Relaxed surfaces of LaBa2Si2Cu2 (R-3m)

Miller indices refer to the conventional cell with roughly a = 4.2 Å, c = 38.3 Å. A slab's termination, or an adsorbate's site, needn't be the most stable one. Unless it was free, the lattice is the bulk crystal's, which may come from another functional.

A (0001) slab (2 Ba, 2 Cu, 1 La and 2 Si atoms), relaxed in r2SCAN+rVV10:
7
Lattice="4.2966 0 0 -2.1483 3.721 0 0 0 24.1973" pbc="T T F"
Ba 0 0 7.93
Si 2.148 1.24 10.062
Cu 0 2.481 10.117
La 0 0 12.099
Cu 2.148 1.24 14.081
Si 0 2.481 14.135
Ba 0 0 16.267
